Relaxed structures from a DFT study of interstitial H in amorphous In-Ga-Zn oxide (In:Ga:Zn = 1:4:1)

They can include metastable forms and reference structures, such as a clean host or a free molecule. Learned potentials proposed many of the starting structures, and made any amorphous part.

A periodic cell (Ga48In12O102Zn12), relaxed in r2SCAN:
174
Lattice="12.8856 0 0 0 12.8856 0 0 0 12.8856" pbc="T T T"
In 11.874 8.298 0.02
In 1.822 3.402 0.127
O 9.768 4.423 0.158
O 4.575 12.183 0.237
O 12.235 3.057 0.254
Ga 1.952 7.875 0.26
Ga 6.346 0.153 0.426
O 7.41 3.393 0.362
O 3.957 4.135 0.471
Ga 9.066 2.574 0.604
O 8.414 0.76 0.736
O 5.825 8.394 0.679
Ga 1.772 10.803 0.873
O 5.428 1.662 1.016
O 3.602 6.739 1.002
O 2.86 9.3 1.016
Ga 11.425 11.681 0.97
O 12.364 0.376 1.2
O 12.778 10.395 1.21
Ga 10.267 6.074 1.287
O 0.587 7.535 1.439
O 8.193 9.012 1.394
Zn 6.434 10.04 1.636
Ga 7.369 7.292 1.664
O 6.871 11.838 1.746
In 3.743 0.655 1.789
O 10.833 7.943 1.829
O 2.096 1.997 1.939
O 1.562 4.617 1.857
Ga 4.391 8.179 1.872
O 9.906 11.256 1.863
O 2.09 12.21 1.975
O 10.097 2.379 2.147
Ga 11.694 3.265 2.078
Zn 3.525 5.157 2.14
O 11.59 5.096 2.192
Ga 8.565 12.461 2.159
O 8.727 6.059 2.377
Ga 0.789 0.67 2.501
Zn 9.706 9.415 2.743
Zn 0.399 5.965 2.776
O 5.915 6.837 2.756
In 12.692 9.037 2.923
O 5.006 9.556 2.886
O 12.862 2.394 3.274
Ga 1.664 3.383 3.294
O 3.502 3.968 3.74
O 4.154 1.176 3.794
O 8.482 0.211 3.869
O 6.2 3.91 3.858
O 3 6.862 3.934
Zn 9.796 1.694 3.956
O 8.696 8.304 3.999
O 1.488 9.785 4.048
O 11.228 10.021 3.98
Ga 9.203 6.589 4.073
O 0.199 7.397 4.197
O 0.797 0.099 4.317
Ga 4.933 2.739 4.448
O 1.131 4.749 4.508
Ga 6.083 6.576 4.538
O 9.288 3.377 4.838
Ga 2.017 8.149 4.829
In 4.894 9.978 4.849
O 3.56 11.598 4.807
Ga 1.734 11.47 4.881
Ga 7.572 3.866 4.972
Ga 3.014 5.316 5.019
O 10.644 6.035 5.018
O 11.04 0.796 5.071
O 7.771 5.842 5.17
Ga 4.751 0.08 5.26
Ga 7.871 12.147 5.328
O 6.097 1.401 5.417
Ga 12.755 1.49 5.393
O 6.133 11.584 5.356
O 6.196 8.271 5.465
O 8.906 10.636 5.615
Ga 12.084 7.171 5.724
Zn 8.046 8.926 5.7
Ga 10.775 10.328 5.707
O 4.837 5.841 5.755
O 11.924 3.265 5.855
Ga 10.477 4.345 5.911
O 3.565 8.793 5.92
O 1.495 2.452 5.962
O 4.284 3.282 6.255
Ga 0.609 4.195 6.321
O 11.24 8.637 6.494
O 1.18 7.953 6.574
O 1.385 11.197 6.695
O 7.088 3.669 6.762
O 2.314 5.099 6.776
O 8.339 0.19 6.946
O 3.814 0.606 6.947
O 12.495 5.814 6.882
In 10.45 0.424 7.013
Ga 2.966 2.259 7.032
Zn 6.846 1.762 7.106
Ga 5.449 4.507 7.108
Ga 8.249 5.998 7.13
O 11.22 11.392 7.12
In 5.079 7.636 7.169
O 8.686 7.777 7.152
O 12.573 0.891 7.349
O 9.637 4.869 7.491
In 2.348 9.559 7.497
Ga 1.803 6.593 7.693
O 6.515 6.084 7.766
O 4.104 10.812 7.908
Ga 10.275 8.223 8.013
Zn 0.106 11.873 8.032
O 0.105 3.831 8.303
O 3.372 7.379 8.322
O 10.348 2.074 8.431
Ga 3.379 12.433 8.369
Ga 12.206 2.238 8.562
Ga 12.057 5.449 8.731
O 6.016 8.679 8.745
Ga 7.952 12.475 8.731
O 6.876 1.128 8.934
O 2.81 2.378 8.947
O 5.159 4.337 8.928
O 7.066 10.937 8.919
O 11.029 6.977 9.095
O 9.543 9.547 9.051
O 0.846 6.281 9.24
Ga 5.356 10.378 9.156
O 1.769 12.642 9.18
Ga 7.792 8.985 9.449
O 2.14 9.454 9.53
O 12.5 10.918 9.78
O 9.393 12.467 9.836
In 9.517 3.208 9.889
In 6.451 5.852 9.928
O 8.142 7.178 9.916
Ga 3.991 3.411 9.951
O 4.383 12.64 10.044
Ga 1.696 1.308 10.17
O 12.724 1.595 10.24
Zn 3.438 8.144 10.159
O 11.102 4.574 10.284
Ga 5.798 0.925 10.401
In 10.552 10.799 10.412
O 8.217 4.631 10.54
Zn 9.815 6.393 10.513
Ga 1.623 5.714 10.748
Ga 1.013 10.217 10.711
O 4.588 10.041 10.841
O 3.158 4.698 10.919
O 4.997 7.109 10.889
O 5.106 2.463 11.106
O 7.504 9.47 11.281
O 6.923 0.094 11.561
O 2.558 7.049 11.614
Ga 3.84 11.59 11.573
Zn 8.925 0.23 11.663
O 9.833 2.04 11.704
Zn 5.77 8.708 11.703
O 2.142 1.737 11.851
O 0.599 4.877 11.948
O 0.677 8.866 11.926
O 2.026 11.3 11.933
O 5.973 5.038 12.003
O 10.288 9.31 11.963
In 11.863 1.241 12.119
Ga 11.633 4.626 12.116
O 10.892 12.204 12.122
Ga 4.226 5.855 12.185
O 11.004 6.446 12.339
Ga 7.935 4.959 12.393
Ga 8.634 8.693 12.476
O 8.145 6.807 12.838
Ga 5.544 3.226 12.851
